Relaxed structures from a DFT study of perovskite SrTiO3 with 1 Mg for Ti and 2 Nb for Ti in 4 formula units; lowest arrangement found, stress-free

They can include metastable forms, forms that only their symmetry keeps from distorting, and reference structures, such as a clean host or a free molecule. Many lattices were held, and may come from another functional. Learned potentials proposed many of the starting structures, and made any amorphous part.

A crystal, started in the perovskite structure (1 Mg, 2 Nb, 12 O, 4 Sr and 1 Ti atoms), relaxed in PBEsol with the lattice free:
20
Lattice="3.9769 3.9695 -0.0025 3.9666 -3.9592 -0.0007 0.0032 0.0018 -7.8875" pbc="T T T"
Sr 3.92 -3.898 -7.819
Sr 3.871 0.064 -7.813
O 3.924 -1.883 -6.109
O 1.882 -0.046 -6.131
Mg 5.953 -1.973 -5.915
Nb 5.955 1.985 -5.94
O 6.047 0.05 -5.691
O 4.022 1.902 -5.709
Sr 3.983 0.013 -4.044
Sr 3.989 3.949 -4.044
O 2.18 -1.761 -3.892
O 1.813 1.728 -3.868
O 6.099 0.01 -2.204
O 4.02 1.848 -2.185
Nb 5.896 -1.913 -1.972
Ti 5.884 2.05 -1.994
O 3.966 -1.861 -1.746
O 1.871 -0.044 -1.731
O 2.257 2.145 -0.071
O 5.783 1.737 -0.045

A crystal, started in the perovskite structure (1 Mg, 2 Nb, 12 O, 4 Sr and 1 Ti atoms), relaxed in r2SCAN+rVV10 with the lattice free:
20
Lattice="3.9818 3.9698 -0.0021 3.9694 -3.9574 -0.0055 0.0076 -0.0033 -7.9025" pbc="T T T"
Sr 3.941 -3.924 -7.83
Sr 3.911 0.04 -7.827
O 3.933 -1.959 -6.082
O 1.96 -0.046 -6.129
Nb 5.964 1.983 -5.951
Mg 5.96 -1.975 -5.931
O 4.025 1.968 -5.764
O 5.985 0.044 -5.719
Sr 0.005 -0.003 -4.054
Sr 3.969 0.023 -4.057
O 2.149 -1.775 -3.901
O 1.855 1.739 -3.879
O 6.119 0.012 -2.199
O 4.024 1.832 -2.149
Nb 5.908 -1.915 -1.982
Ti 5.898 2.045 -1.997
O 3.969 -1.849 -1.797
O 1.861 -0.045 -1.749
O 2.204 2.146 -0.067
O 5.82 1.755 -0.047

A crystal, started in the perovskite structure (1 Mg, 2 Nb, 12 O, 4 Sr and 1 Ti atoms), relaxed in LDA with the lattice free:
20
Lattice="3.928 3.9373 -0.0036 3.9123 -3.9214 0.0001 0.0035 0.0037 -7.8205" pbc="T T T"
Sr 3.871 -3.86 -7.746
Sr 3.833 0.06 -7.739
O 3.875 -1.835 -6.104
O 1.832 -0.032 -6.062
Mg 5.874 -1.95 -5.868
Nb 5.881 1.979 -5.869
O 6 0.051 -5.675
O 3.962 1.859 -5.63
Sr 3.974 -0.02 -3.999
Sr 3.949 3.894 -3.994
O 5.626 -2.139 -3.851
O 2.18 -1.757 -3.863
O 6.016 0.032 -2.164
O 3.955 1.84 -2.213
Nb 5.847 -1.932 -1.955
Ti 5.848 1.995 -1.96
O 3.894 -1.83 -1.698
O 1.833 -0.025 -1.749
O 5.663 1.763 -0.052
O 2.24 2.129 -0.064
